Relaxed structures: amorphous SiO2/HfO2 with an oxide layer of 75% Al and 25% In

Each slab has the added oxide between SiO2 below and HfO2 above. Learned potentials melted, quenched and relaxed it. DFT then relaxed only its middle, for up to 12 steps.

A slab (Al6Hf24In2O108Si24), relaxed in r2SCAN:
164
Lattice="10.5 0 0 0 10.5 0 0 0 28" pbc="T T F"
O 6.786 10.088 5.005
O 1.712 0.873 5.133
O 9.535 0.22 5.21
O 4.285 0.281 5.198
O 4.627 8.132 5.264
O 4.343 5.45 5.511
O 7.779 2.079 5.564
O 3.583 2.873 5.556
O 2.183 6.984 5.579
Si 5.308 9.598 5.615
Si 8.001 0.454 5.742
Si 3.167 1.306 5.765
Si 0.483 0.132 5.944
O 9.868 6.897 5.889
Si 3.774 6.914 5.976
O 8.024 4.979 6.155
O 0.832 9.074 6.218
Si 4.42 4.039 6.339
Si 0.841 7.464 6.367
Si 7.532 3.424 6.488
O 5.934 3.531 6.546
Si 8.569 6.41 6.778
O 7.524 7.674 7.02
O 5.565 9.463 7.212
O 7.997 10.326 7.272
O 0.487 0.898 7.391
O 3.092 1.121 7.371
O 3.866 6.94 7.62
O 8.294 2.97 7.839
Si 7.041 9.083 7.774
O 3.903 4.361 7.853
O 1.005 6.893 7.891
Si 1.804 0.98 8.336
O 9.058 6.115 8.289
Si 3.947 5.738 8.727
O 2.076 10.057 9.008
Si 10.362 6.699 9.057
O 1.739 2.397 9.16
Si 7.907 2.667 9.421
O 7.109 9.066 9.368
O 5.312 5.936 9.646
O 7.152 1.237 9.658
O 2.871 5.111 9.842
O 10.111 8.134 9.771
O 6.894 3.828 10.041
O 0.117 5.567 10.107
Si 2.481 3.451 10.157
O 9.255 2.564 10.331
O 2.728 7.76 10.435
Si 2.477 9.354 10.397
Si 7.453 10.308 10.374
O 3.813 2.646 10.664
Si 6.051 5.005 10.781
O 9.009 10.229 10.818
O 3.901 9.972 10.877
Si 10.153 9.102 11.079
O 1.15 9.727 11.268
O 1.58 3.73 11.446
Al 0.437 4.979 11.638
O 6.501 10.012 11.652
O 4.809 4.607 11.824
O 7.081 5.754 11.833
Si 9.497 2.404 11.944
Si 4.973 9.603 12.025
Hf 3.18 6.662 12.096
Si 4.309 3.006 12.185
O 9.538 4.077 12.344
O 5.043 7.928 12.289
O 0.299 1.722 12.502
O 1.205 6.252 12.543
O 9.902 8.349 12.468
O 5.672 2.249 12.569
O 8.181 1.787 12.659
Al 8.098 4.843 13.005
O 3.181 2.724 13.265
O 2.49 8.3 13.335
O 4.513 10.364 13.347
Al 0.772 7.753 13.396
Al 1.556 2.146 13.637
Si 6.922 2.24 13.603
In 6.629 7.355 13.627
O 3.559 5.808 13.838
O 8.631 6.188 13.897
O 7.252 3.766 14.024
O 1.832 0.636 14.615
Hf 3.275 9.82 14.755
O 6.734 1.375 14.952
O 0.137 7.532 14.999
O 7.995 8.29 15.007
O 0.983 2.912 15.125
Si 9.119 7.096 15.149
O 6.035 5.978 15.177
O 5.213 8.536 15.157
Hf 4.142 6.793 15.338
O 2.751 8.28 15.995
Hf 1.711 1.798 16.508
O 3.406 0.376 16.595
O 8.834 6.307 16.56
O 5.6 3.379 16.718
In 6.769 8.759 16.678
Hf 6.957 1.777 16.884
O 8.195 3.375 16.906
Hf 6.827 5.021 16.878
O 7.961 10.433 17.021
O 3.549 6.076 17.051
O 2.671 3.507 17.152
Al 1.808 8.388 17.466
O 6.435 6.886 17.554
O 0.637 9.658 17.563
O 0.084 1.716 17.729
Al 1.992 5.172 17.731
O 1.07 6.833 17.769
O 5.509 1.406 18.275
O 0.36 4.647 18.259
O 5.391 8.905 18.271
Hf 4.308 3.285 18.385
Hf 9.665 6.567 18.441
Hf 9.482 10.352 18.371
Hf 9.478 3.258 18.479
Hf 4.111 10.433 18.453
O 5.592 4.931 18.625
Hf 4.704 6.801 18.598
O 8.793 8.435 18.793
O 8.349 5.068 18.91
O 2.955 8.559 18.864
O 3.004 1.6 18.994
O 8.309 1.578 18.965
O 3.088 5.048 19.105
O 4.264 3.295 20.605
O 9.515 3.292 20.601
O 4.264 6.794 20.604
O 9.513 6.79 20.602
O 4.264 10.293 20.604
O 9.513 10.29 20.602
O 1.736 3.292 20.8
O 6.986 3.291 20.799
O 1.736 6.793 20.799
O 6.985 6.791 20.797
O 1.736 10.293 20.8
O 6.985 10.291 20.797
Hf 2.848 1.543 21.088
Hf 8.098 1.541 21.084
Hf 2.849 5.044 21.088
Hf 8.099 5.041 21.084
Hf 2.85 8.543 21.087
Hf 8.098 8.542 21.085
Hf 0.261 3.291 22.188
Hf 5.513 3.291 22.189
Hf 0.261 6.79 22.187
Hf 5.512 6.79 22.188
Hf 0.262 10.29 22.189
Hf 5.512 10.29 22.189
O 1.407 1.541 22.612
O 4.215 1.544 22.562
O 6.657 1.541 22.61
O 9.464 1.544 22.559
O 1.405 5.041 22.61
O 4.215 5.048 22.564
O 6.657 5.04 22.61
O 9.465 5.043 22.561
O 1.407 8.542 22.612
O 4.215 8.544 22.563
O 6.658 8.54 22.608
O 9.464 8.542 22.56

A slab (Al6Hf24In2O108Si24), relaxed in r2SCAN:
164
Lattice="10.5 0 0 0 10.5 0 0 0 28" pbc="T T F"
O 7.659 10.104 5.044
O 9.969 1.146 5.141
O 10.209 9.089 5.053
O 5.078 9.391 5.118
O 5.818 1.536 5.158
O 4.571 6.675 5.234
O 2.568 8.235 5.254
O 1.618 2.688 5.404
Si 6.171 0 5.62
O 4.926 4.071 5.605
O 2.42 5.132 5.645
Si 9.177 10.267 5.574
Si 4.148 8.184 5.708
O 7.561 3.459 5.793
Si 1.2 8.951 5.768
O 1.77 10.483 5.779
Si 0.911 1.338 5.91
Si 6.017 2.934 5.998
Si 4.015 5.354 6.023
Si 1.333 4.062 6.239
O 10.188 4.301 6.245
Si 8.727 3.839 6.882
O 0.701 8.116 7.072
O 6.209 0.022 7.249
O 9.097 10.41 7.214
O 4.386 8.223 7.33
O 0.667 1.459 7.509
O 5.759 2.565 7.568
O 4.184 5.686 7.631
O 8.077 5.046 7.743
O 1.819 3.884 7.76
O 8.884 2.545 7.856
Si 9.695 1.157 8.1
Si 5.887 1.155 8.359
Si 4.749 7.035 8.391
O 6.361 6.863 8.601
Si 0.97 7.788 8.607
O 2.301 8.882 8.799
O 4.449 0.327 8.903
Si 7.667 6.019 8.937
O 1.304 6.235 8.922
O 8.825 7.119 8.972
Si 1.687 4.641 9.198
Si 3.635 9.491 9.457
O 6.923 1.133 9.55
O 9.543 0.826 9.668
O 0.101 8.58 9.707
O 4.435 7.98 9.763
O 3.121 4.572 9.927
O 0.535 3.912 10.073
Si 9.126 8.164 10.17
O 8.042 9.344 10.241
O 5.649 3.633 10.269
Si 8.127 0.471 10.445
O 7.461 5.389 10.405
O 8.537 3.144 10.58
Si 4.184 3.912 10.981
Si 7.12 3.882 10.964
O 3.492 9.92 11.063
Si 10.004 3.435 11.257
O 3.635 2.525 11.503
O 9.193 7.354 11.536
O 7.851 0.881 11.946
O 0.049 2.162 12.078
O 4.345 5.096 12.098
In 4.969 8.884 12.099
Al 3.565 0.963 12.181
O 9.806 4.765 12.198
O 6.91 3.639 12.52
Si 9.301 6.22 12.652
O 5.08 0.394 12.915
O 6.881 9.059 12.87
O 10.289 9.973 12.946
O 2.109 0.784 13.044
Si 0.508 0.931 13.112
O 7.734 6.132 13.206
Al 6.879 0.347 13.294
O 5.149 7.263 13.427
Si 4.38 5.745 13.59
O 10.286 6.861 13.754
Al 6.968 7.617 13.822
Al 7.036 4.579 13.934
O 2.92 5.929 14.196
O 5.456 5.013 14.529
O 0.095 1.325 14.626
In 10.093 8.967 14.714
O 7.414 0.75 14.902
O 0.571 4.202 14.927
Hf 1.099 6.026 15.085
O 8.064 8.036 15.089
O 8.161 4.313 15.164
O 1.49 8.096 15.397
Al 0.085 2.719 15.581
O 9.935 6.521 16.611
O 9.226 2.545 16.749
O 9.343 9.666 16.664
Hf 7.83 0.858 16.82
O 3.891 9.896 16.908
O 1.234 2.529 16.959
O 6.644 2.663 16.977
O 2.036 5.888 17.015
O 6.769 9.563 17.031
Hf 7.936 4.266 17.068
O 7.004 6.166 17.059
Hf 8.105 7.928 17.133
Hf 2.581 8.294 17.058
O 1.414 9.959 17.143
O 3.681 2.846 17.164
Hf 2.732 1.041 17.47
Al 2.761 4.333 17.684
O 4.337 7.699 18.025
O 9.506 4.49 18.423
Hf 0.261 6.178 18.386
Hf 5.374 9.697 18.44
Hf 10.461 2.614 18.547
Hf 5.325 2.729 18.494
O 4.263 4.736 18.508
Hf 5.601 6.224 18.547
Hf 10.47 9.729 18.504
O 9.353 0.892 18.62
O 9.465 7.922 18.685
O 6.655 0.915 18.827
O 4.184 0.967 18.84
O 1.535 7.94 18.812
O 1.434 1.047 19.044
O 1.506 4.334 18.96
O 6.736 4.37 18.956
O 6.731 7.974 18.988
O 0.313 2.69 20.609
O 5.564 2.692 20.613
O 0.318 6.193 20.612
O 5.567 6.19 20.613
O 0.316 9.694 20.612
O 5.567 9.693 20.614
O 2.842 2.692 20.811
O 8.092 2.691 20.809
O 2.845 6.19 20.81
O 8.095 6.191 20.807
O 2.845 9.692 20.81
O 8.093 9.691 20.816
Hf 1.731 0.94 21.095
Hf 6.981 0.941 21.099
Hf 1.731 4.441 21.096
Hf 6.98 4.441 21.096
Hf 1.733 7.941 21.096
Hf 6.982 7.941 21.098
Hf 4.316 2.691 22.201
Hf 9.568 2.69 22.197
Hf 4.319 6.189 22.199
Hf 9.567 6.19 22.197
Hf 4.318 9.691 22.199
Hf 9.571 9.69 22.2
O 0.366 0.942 22.569
O 3.173 0.941 22.622
O 5.615 0.943 22.571
O 8.425 0.943 22.624
O 0.363 4.441 22.567
O 3.172 4.441 22.625
O 5.614 4.44 22.57
O 8.423 4.441 22.62
O 0.365 7.942 22.568
O 3.175 7.942 22.621
O 5.615 7.939 22.57
O 8.424 7.938 22.624

A slab (Al6Hf24In2O108Si24), relaxed in r2SCAN:
164
Lattice="10.5 0 0 0 10.5 0 0 0 29" pbc="T T F"
O 7.376 3.233 5.166
O 6.539 0.26 5.574
Si 7.037 1.801 5.951
O 9.09 5.178 6.066
O 6.461 5.6 6.12
Si 7.638 4.477 6.207
O 8.537 1.467 6.479
O 10.352 9.984 6.535
O 4.227 7.091 6.58
O 6.605 8.215 6.638
O 5.668 2.308 6.691
O 0.634 2.072 6.759
O 10.481 7.232 6.794
Si 6.073 9.755 6.79
Si 5.798 6.813 6.949
O 4.453 9.65 6.927
Si 9.944 0.983 7.065
O 2.06 8.692 7.061
O 3.15 3.108 7.156
O 0.946 4.693 7.168
Si 10.15 5.696 7.191
Si 0.469 8.68 7.311
Si 3.575 8.362 7.397
Si 1.544 3.213 7.497
O 7.687 3.846 7.705
Si 4.573 2.698 7.817
O 6.627 10.364 8.206
O 5.784 6.479 8.556
O 9.738 0.863 8.666
O 5.279 3.87 8.731
O 9.519 5.755 8.685
O 4.537 1.378 8.773
O 0.088 8.867 8.893
O 3.736 7.984 8.986
O 1.504 2.949 9.085
Si 6.876 3.673 9.089
Si 5.978 0.838 9.338
O 6.989 2.111 9.534
O 3.162 5.582 9.466
Si 4.41 6.579 9.497
Si 9.94 10.107 9.637
O 7.559 4.643 10.165
Si 9.046 5.296 10.151
Si 0.966 3.235 10.613
O 10.132 4.207 10.611
O 5.954 10.483 10.668
O 8.939 6.668 11.008
O 9.422 9.436 10.956
O 4.803 6.62 11.086
O 0.931 7.517 11.225
O 0.525 1.793 11.275
In 2.244 5.94 11.307
O 2.05 3.961 11.527
Si 9.919 7.842 11.532
Si 5.787 10.238 12.277
O 5.085 8.783 12.391
Si 4.716 7.258 12.592
O 4.761 0.883 12.769
Si 0.614 1.599 12.964
O 7.221 10.193 12.983
O 3.138 6.929 13.08
O 9.534 8.147 13.064
O 2.099 1.032 13.235
O 9.949 0.558 13.312
O 0.442 3.092 13.609
O 5.72 6.512 13.576
Al 8.774 9.833 13.63
Si 3.571 0.779 13.907
O 0.696 5.888 14.257
O 3.625 9.741 14.403
Al 2.12 7.026 14.62
Si 0.729 4.21 14.787
Al 9.87 7.485 14.755
O 7.433 4.949 14.856
O 3.876 1.867 15.047
Si 6.037 5.733 14.982
O 0.911 8.416 15.017
O 8.614 8.825 15.11
O 2.208 4.135 15.36
O 4.883 4.718 15.369
Al 3.766 3.447 15.794
O 9.996 3.885 15.826
O 10.417 0.274 16.092
Al 8.589 4.878 16.109
O 9.393 6.493 16.103
O 6.313 6.999 16.066
O 2.988 7.151 16.097
Al 7.343 8.53 16.258
In 4.253 9.291 16.253
Si 0.897 9.511 16.338
O 6.288 9.92 16.441
O 2.36 10.072 16.787
O 7.935 2.611 17.447
Hf 9.866 1.681 17.529
O 3.961 2.948 17.516
O 0.443 8.467 17.553
O 1.151 2.797 17.69
O 8.024 5.264 17.821
O 7.921 7.948 17.853
O 4.649 8.012 17.907
Hf 6.507 1.086 17.975
O 1.027 5.671 18.013
O 8.287 0.187 18.054
O 4.503 0.322 18.063
O 4.563 5.476 18.075
Hf 2.876 6.605 18.078
Hf 9.756 6.661 18.205
Hf 2.644 1.367 18.252
Hf 6.236 6.64 18.368
O 0.784 0.539 18.5
O 6.163 2.7 19.3
O 9.718 2.78 19.353
Hf 7.965 3.806 19.354
Hf 4.427 3.887 19.381
Hf 1 3.987 19.373
O 2.622 8.076 19.389
Hf 8.093 9.248 19.536
Hf 0.883 9.337 19.518
Hf 4.495 9.287 19.506
O 9.764 7.945 19.713
O 6.326 0.023 19.8
O 2.733 2.724 19.76
O 2.757 5.253 19.847
O 9.696 5.257 19.824
O 6.251 7.993 19.816
O 2.783 0.009 19.936
O 6.335 5.22 19.883
O 9.67 10.391 20.109
O 0.995 4.083 21.59
O 4.489 4.083 21.589
O 7.992 4.088 21.584
O 0.989 9.334 21.587
O 4.498 9.335 21.585
O 7.988 9.336 21.587
O 0.991 1.359 21.787
O 4.494 1.359 21.781
O 7.992 1.364 21.772
O 0.994 6.609 21.783
O 4.492 6.611 21.779
O 7.991 6.611 21.78
Hf 2.741 0.246 22.07
Hf 6.244 0.243 22.07
Hf 9.739 0.246 22.071
Hf 2.742 5.494 22.075
Hf 6.241 5.495 22.07
Hf 9.741 5.497 22.07
Hf 0.992 2.832 23.174
Hf 4.494 2.828 23.172
Hf 7.991 2.83 23.166
Hf 0.992 8.08 23.17
Hf 4.493 8.08 23.17
Hf 7.991 8.081 23.171
O 2.741 4.122 23.549
O 6.24 4.121 23.54
O 9.74 4.124 23.542
O 2.742 9.373 23.539
O 6.241 9.372 23.546
O 9.736 9.373 23.543
O 2.743 1.681 23.598
O 6.246 1.679 23.595
O 9.737 1.682 23.598
O 2.743 6.932 23.598
O 6.24 6.93 23.597
O 9.741 6.932 23.596

A slab (Al6Hf24In2O108Si24), relaxed in r2SCAN:
164
Lattice="10.5 0 0 0 10.5 0 0 0 29" pbc="T T F"
O 6.931 1.698 5.334
O 6.355 4.455 5.563
O 7.755 9.486 5.558
O 8.863 3.273 5.683
O 6.727 7.056 5.833
O 9.401 7.14 5.921
Si 7.271 3.165 5.978
Si 6.895 0.259 6.135
O 5.298 10.439 6.138
O 0.881 2.665 6.171
O 4.234 6.1 6.248
Si 8.002 7.991 6.22
Si 5.842 5.8 6.379
O 1.516 6.285 6.387
O 3.029 1.208 6.756
Si 10.006 3.238 6.82
O 3.01 3.944 6.778
Si 10.464 6.344 6.927
Si 2.876 5.554 6.972
Si 2.219 2.569 7.09
Si 4.367 0.51 7.341
O 10.113 4.796 7.266
O 7.133 3.147 7.591
O 7.339 0.576 7.694
O 8.03 8.326 7.804
O 6.109 5.636 7.966
O 9.803 2.257 8.139
O 5.075 1.674 8.244
O 4.183 9.731 8.303
O 10.271 7.116 8.351
Si 6.678 1.872 8.461
O 2.779 5.827 8.571
O 1.797 2.549 8.67
Si 8.895 7.682 9.009
O 1.736 9.577 9.177
Si 0.354 2.164 9.421
Si 6.341 6.106 9.437
Si 3.285 9.432 9.649
O 7.775 6.679 9.786
O 9.434 8.947 9.83
O 7.182 2.214 9.898
Si 3.361 6.298 10.021
O 3.547 7.888 10.047
O 0.173 0.728 10.159
Si 0.424 9.598 10.2
O 5.037 5.928 10.258
O 0.054 3.282 10.559
O 3.82 10.383 10.855
O 2.53 5.571 11.163
O 0.885 8.649 11.37
Si 7.039 2.205 11.503
O 6.196 0.861 11.826
O 8.523 2.451 12.021
O 6.213 3.504 11.986
Si 9.819 3.457 12.008
Si 4.571 0.663 12.088
O 3.968 2.194 12.142
O 9.47 5.077 12.173
O 4.324 4.951 12.806
Si 2.813 5.584 12.837
Si 4.837 3.426 12.853
Al 1.198 8.238 13.028
O 2.515 7.105 13.213
O 0.066 2.932 13.32
Si 9.183 6.018 13.506
O 7.692 6.656 13.488
O 4.499 10.32 13.452
O 1.285 9.793 13.674
O 2.027 4.568 13.796
O 10.17 7.364 13.767
O 4.976 2.894 14.362
O 6.036 8.412 14.431
O 9.333 5.111 14.804
Si 5.315 9.795 14.78
O 8.702 9.785 14.756
Si 6.879 7.091 14.872
Al 0.932 0.069 15.106
Hf 9.811 3.227 15.118
Al 9.505 8.353 15.229
O 6.292 0.504 15.325
In 2.606 3.294 15.27
O 5.975 5.883 15.381
O 2.348 1.184 15.466
O 10.208 1.238 15.544
O 7.936 2.607 15.547
O 8.037 7.569 15.975
O 4.224 9.523 15.968
Hf 5.922 2.487 16.148
O 0.48 9.007 16.085
Hf 8.372 0.575 16.159
O 0.805 3.688 16.4
Al 3.397 0.422 16.609
O 4.121 3.782 16.592
In 5.286 5.481 17.277
O 4.551 1.495 17.382
O 7.048 1.459 17.711
O 6.424 3.799 17.721
O 9.005 9.873 17.722
O 5.819 7.305 17.911
O 2.491 7.407 17.928
O 2.529 10.03 17.853
O 9.432 1.986 17.996
O 9.668 7.342 17.985
Hf 0.792 8.579 18.085
O 6.023 9.655 18.099
O 2.293 2.333 18.235
Al 3.926 3.071 18.346
Hf 7.624 8.357 18.311
Al 7.873 2.995 18.437
Hf 0.464 3.285 18.392
Hf 4.272 8.627 18.368
O 9.024 4.367 18.681
O 3.85 4.8 18.861
O 0.936 4.94 19.354
Hf 6.01 0.681 19.458
O 0.632 10.076 19.466
Hf 9.333 0.589 19.559
Hf 2.422 0.775 19.59
Hf 9.616 6.098 19.558
Hf 2.585 6.161 19.578
O 4.178 10.146 19.746
O 4.308 2.174 19.89
O 7.935 7.229 19.916
O 7.696 9.956 19.873
O 0.617 2.049 20.044
O 7.706 2.126 20.006
O 0.788 7.398 19.978
O 4.057 7.493 20.003
O 2.486 0.929 21.661
O 5.989 0.929 21.661
O 9.484 0.923 21.658
O 2.481 6.178 21.659
O 5.987 6.18 21.656
O 9.49 6.173 21.657
O 2.487 3.454 21.85
O 5.986 3.455 21.847
O 5.986 8.706 21.848
O 9.488 8.7 21.85
O 9.486 3.449 21.853
O 2.487 8.704 21.85
Hf 0.737 2.335 22.142
Hf 4.236 2.338 22.142
Hf 7.735 2.336 22.143
Hf 0.736 7.584 22.143
Hf 4.235 7.59 22.139
Hf 7.735 7.587 22.138
Hf 2.486 4.921 23.241
Hf 5.987 4.922 23.238
Hf 9.487 4.921 23.241
Hf 2.487 10.171 23.243
Hf 5.987 10.172 23.241
Hf 9.486 10.169 23.241
O 0.734 0.961 23.613
O 4.237 0.963 23.613
O 7.737 0.963 23.617
O 0.734 6.211 23.618
O 4.235 6.213 23.609
O 7.736 6.214 23.609
O 0.738 3.77 23.668
O 4.237 3.772 23.667
O 7.733 3.773 23.668
O 0.737 9.02 23.669
O 4.238 9.021 23.669
O 7.735 9.021 23.665

A slab (Al6Hf24In2O108Si24), relaxed in r2SCAN:
164
Lattice="10.5 0 0 0 10.5 0 0 0 29" pbc="T T F"
O 0.493 5.216 5.333
O 2.573 7.153 5.521
O 10.473 7.84 5.776
O 10.097 2.412 5.937
Si 1.056 6.641 5.959
O 5.292 7.533 6.041
O 3.752 9.564 6.073
O 7.954 8.522 6.186
Si 0.107 3.94 6.325
O 7.368 5.939 6.401
Si 3.743 7.962 6.373
O 5.491 1.182 6.54
Si 6.806 7.455 6.657
Si 9.496 8.738 6.729
O 10.063 10.273 6.663
O 2.925 1.389 6.812
Si 4.159 0.345 6.965
Si 9.605 1.288 7.045
O 1.523 3.655 7.029
O 8.011 1.134 7.073
O 6.892 3.44 7.194
O 9.396 4.462 7.263
Si 7.82 4.749 7.426
Si 6.64 1.864 7.471
O 1.114 6.364 7.551
Si 2.595 2.684 7.703
O 3.295 7.754 7.938
O 3.906 3.559 8.022
O 6.683 7.696 8.268
O 9.544 8.254 8.29
O 10.08 1.79 8.539
O 5.128 5.672 8.49
O 4.412 10.347 8.502
Si 2.109 6.927 8.683
O 7.615 5.301 8.945
O 6.284 1.548 9.036
O 2.072 2.208 9.139
Si 4.027 4.717 9.143
O 0.964 10.198 9.067
Si 6.416 6.373 9.153
Si 0.805 1.268 9.448
O 2.717 5.63 9.426
Si 0.06 8.876 9.469
Si 5.298 0.438 9.717
O 1.216 7.769 9.743
O 4.354 4.028 10.548
O 6.153 9.827 10.56
O 6.383 6.516 10.748
O 4.253 1.078 10.779
O 9.771 9.405 10.806
O 0.427 1.365 11.045
O 7.024 4.02 11.716
Si 9.883 0.197 11.814
Si 7.148 5.617 11.925
O 2.104 3.257 12.038
Si 3.68 3.705 11.964
O 8.727 5.987 12.018
O 8.579 0.991 12.178
Si 5.998 9.625 12.181
Si 4.321 0.962 12.425
O 4.356 9.581 12.481
O 4.572 2.609 12.749
O 5.951 0.691 12.843
Al 1.35 1.763 12.825
In 7.202 2.396 12.862
O 3.566 5.048 12.873
O 7.11 8.804 12.896
O 0.46 0.021 13.029
O 0.713 6.366 12.959
O 2.837 0.839 13.117
O 6.391 6.097 13.251
Si 9.639 6.155 13.362
Hf 1.531 4.698 13.728
In 2.381 9.352 13.729
Al 4.837 5.726 13.899
O 0.877 2.764 14.185
O 9.848 4.716 14.165
O 4.082 7.241 14.263
O 9.019 7.279 14.286
Al 7.649 8.291 14.466
O 7.461 2.883 14.905
O 5.266 4.503 15.041
O 1.062 9.056 15.255
O 2.243 5.175 15.439
O 9.8 1.23 15.492
Si 4.537 8.092 15.544
O 6.16 8.305 15.499
O 3.608 9.438 15.465
Hf 9.621 3.109 15.619
O 8.446 9.322 15.72
Al 10.091 10.032 15.725
Si 6.589 4.018 15.768
O 7.802 5.081 16.077
O 3.88 7.474 16.913
O 0.449 3.861 17.106
Hf 2.224 8.945 17.105
O 6.111 3.723 17.329
O 0.392 10.016 17.326
Hf 2.155 5.094 17.408
Hf 7.197 8.95 17.411
O 5.798 10.349 17.411
O 8.641 2.874 17.52
O 3.139 3.282 17.634
O 1.3 7.051 17.566
O 2.948 0.235 17.728
O 6.244 7.073 17.659
Hf 7.541 5.622 17.995
O 8.711 7.453 18.071
Al 2.566 1.801 18.327
O 8.355 10.443 18.257
Al 7.802 1.633 18.503
O 3.768 5.396 18.756
Hf 10.094 3.485 18.995
Hf 4.861 3.56 18.957
Hf 10.401 6.937 19.01
Hf 4.759 7.145 18.997
Hf 4.703 10.435 19.039
Hf 10.192 0.103 19.086
O 3.536 8.723 19.088
O 1.052 1.773 19.237
O 9.073 5.2 19.188
O 6.328 1.864 19.396
O 1.065 5.136 19.382
O 3.855 1.802 19.506
O 6.227 5.201 19.513
O 0.633 8.791 19.549
O 6.185 8.823 19.486
O 9.102 1.821 19.688
O 5.096 0.02 21.14
O 10.346 0.018 21.136
O 5.096 3.524 21.143
O 10.347 3.519 21.133
O 5.095 7.02 21.143
O 10.345 7.018 21.133
O 2.376 0.017 21.34
O 7.625 0.017 21.327
O 2.377 3.516 21.337
O 7.626 3.517 21.328
O 2.376 7.019 21.338
O 7.622 7.015 21.335
Hf 1.263 1.766 21.622
Hf 6.511 1.766 21.618
Hf 1.263 5.267 21.618
Hf 6.508 5.264 21.626
Hf 1.262 8.766 21.621
Hf 6.511 8.767 21.62
Hf 3.85 0.017 22.728
Hf 9.096 0.014 22.719
Hf 3.848 3.517 22.729
Hf 9.099 3.514 22.718
Hf 3.848 7.017 22.73
Hf 9.099 7.013 22.719
O 5.146 1.77 23.095
O 7.952 1.764 23.142
O 10.394 1.769 23.093
O 2.702 5.267 23.149
O 5.145 5.267 23.105
O 7.953 5.263 23.147
O 10.394 5.264 23.09
O 5.147 8.769 23.099
O 7.954 8.768 23.142
O 10.395 8.763 23.093
O 2.703 1.767 23.154
O 2.704 8.767 23.153

A slab (Al6Hf24In2O108Si24), relaxed in r2SCAN:
164
Lattice="10.5 0 0 0 10.5 0 0 0 28" pbc="T T F"
O 1.396 0.926 5.083
O 4.021 1.155 5.124
O 2.792 8.955 5.13
O 6.609 2.054 5.278
O 0.823 3.657 5.388
Si 2.76 0.124 5.543
O 9.337 1.757 5.53
O 4.261 6.503 5.58
O 4.731 3.863 5.653
Si 0.438 2.083 5.773
Si 5.057 2.26 5.811
O 1.676 6.366 5.977
Si 2.963 7.455 5.96
O 9.622 5.495 6.189
Si 7.914 2.068 6.283
Si 0.707 5.04 6.327
Si 5.08 5.308 6.378
O 6.716 5.609 6.391
O 8.079 3.522 6.987
Si 8.201 5.135 6.96
O 2.84 0.066 7.162
O 0.707 1.94 7.355
O 5.08 1.998 7.424
O 3.342 8.028 7.437
O 7.493 1.018 7.474
O 5.368 9.921 7.737
O 1.086 4.467 7.839
O 4.499 5.243 7.907
Si 3.788 9.513 7.931
Si 6.01 0.874 8.153
O 8.447 5.785 8.417
Si 0.792 3.009 8.558
O 9.883 2.73 9.357
O 3.098 9.612 9.367
Si 4.99 4.852 9.463
O 5.947 1.155 9.719
O 6.616 4.635 9.658
O 1.867 3.03 9.787
Si 7.904 5.629 9.926
O 4.462 3.395 9.985
O 0.017 0.322 10.395
O 4.427 6.053 10.425
Si 9.869 1.768 10.7
Si 4.936 2.014 10.689
O 7.155 6.791 10.779
Si 3.479 9.87 10.876
O 9.184 5.451 10.95
O 3.76 0.946 11.055
O 0.081 7.783 11.082
O 4.641 8.747 11.138
O 1.139 5.205 11.224
O 8.413 1.614 11.321
Si 1.459 3.614 11.264
Al 0.411 9.479 11.399
Si 10.473 6.27 11.629
Si 4.392 7.166 11.62
O 0.26 2.645 11.787
O 2.167 9.567 11.832
O 5.7 2.202 12.075
O 2.636 3.473 12.368
Si 7.098 6.542 12.408
Al 7.23 1.602 12.5
O 3.044 7.245 12.464
O 5.565 6.908 12.726
O 7.358 5.04 13.049
O 8.119 7.573 13.021
O 10.15 9.898 12.984
O 0.023 6.433 13.3
O 7.25 10.294 13.286
Al 2.713 8.705 13.393
Al 8.682 9.062 13.506
O 4.306 9.749 13.621
Si 2.814 4.037 13.864
O 7.44 2.453 14.032
O 4.051 5.018 13.961
Si 5.849 9.784 14.112
Si 7.501 4.094 14.362
O 2.115 10.18 14.39
O 1.593 4.864 14.569
Si 0.891 6.329 14.672
O 1.964 7.644 14.744
O 2.982 2.705 14.833
Hf 0.216 0.033 15.015
O 5.732 0.708 14.967
O 6.193 8.524 14.98
O 9.285 9.104 15.139
Hf 3.618 0.783 15.152
O 8.866 4.229 15.188
Al 7.559 1.069 15.407
O 9.353 1.379 15.42
O 6.196 4.368 15.353
Al 4.776 5.443 15.425
O 0.252 6.513 16.192
O 1.49 1.25 16.427
O 4.516 6.916 16.431
O 4.001 9.765 16.659
O 7.379 10.124 16.718
O 7.431 2.105 16.812
O 4.073 4.45 16.826
In 2.466 8.291 16.757
O 0.674 9.456 16.825
O 4.223 1.845 16.89
Hf 9.218 3.295 16.942
O 0.663 3.951 16.984
O 7.625 7.306 16.953
In 9.463 8.231 17.021
Hf 5.993 8.409 17.018
Hf 2.42 3.006 17.16
Hf 5.835 3.223 17.366
O 7.555 4.415 17.449
O 9.559 1.626 18.214
O 2.325 6.828 18.182
Hf 0.629 5.561 18.326
Hf 0.756 0.398 18.376
Hf 7.726 0.599 18.426
Hf 4.116 5.827 18.442
Hf 4.16 0.456 18.477
Hf 7.715 6.003 18.538
O 5.816 6.938 18.629
O 9.587 6.864 18.612
O 2.387 1.702 18.716
O 5.909 1.673 18.74
O 2.426 4.378 18.843
O 2.443 9.633 18.85
O 5.818 9.605 18.781
O 9.334 9.669 18.817
O 5.589 4.37 18.946
O 9.492 4.353 18.866
O 0.623 0.265 20.527
O 4.133 0.265 20.529
O 7.623 0.266 20.53
O 0.628 5.516 20.527
O 4.131 5.514 20.528
O 7.625 5.516 20.528
O 0.628 2.985 20.716
O 4.13 2.984 20.718
O 7.632 2.986 20.72
O 0.623 8.237 20.73
O 4.127 8.236 20.727
O 7.622 8.235 20.729
Hf 2.379 4.099 21.005
Hf 5.88 4.102 21.005
Hf 9.379 4.1 21.006
Hf 2.375 9.347 21.011
Hf 9.372 9.349 21.014
Hf 5.875 9.352 21.017
Hf 0.626 1.513 22.11
Hf 4.127 1.513 22.112
Hf 7.627 1.514 22.114
Hf 0.624 6.759 22.117
Hf 4.126 6.76 22.116
Hf 7.622 6.76 22.118
O 2.376 0.213 22.483
O 5.876 0.217 22.493
O 9.373 0.214 22.486
O 2.376 2.655 22.53
O 5.878 2.66 22.531
O 9.38 2.658 22.536
O 2.375 5.46 22.483
O 5.876 5.462 22.487
O 9.376 5.462 22.485
O 2.375 7.903 22.539
O 5.872 7.907 22.546
O 9.371 7.904 22.541
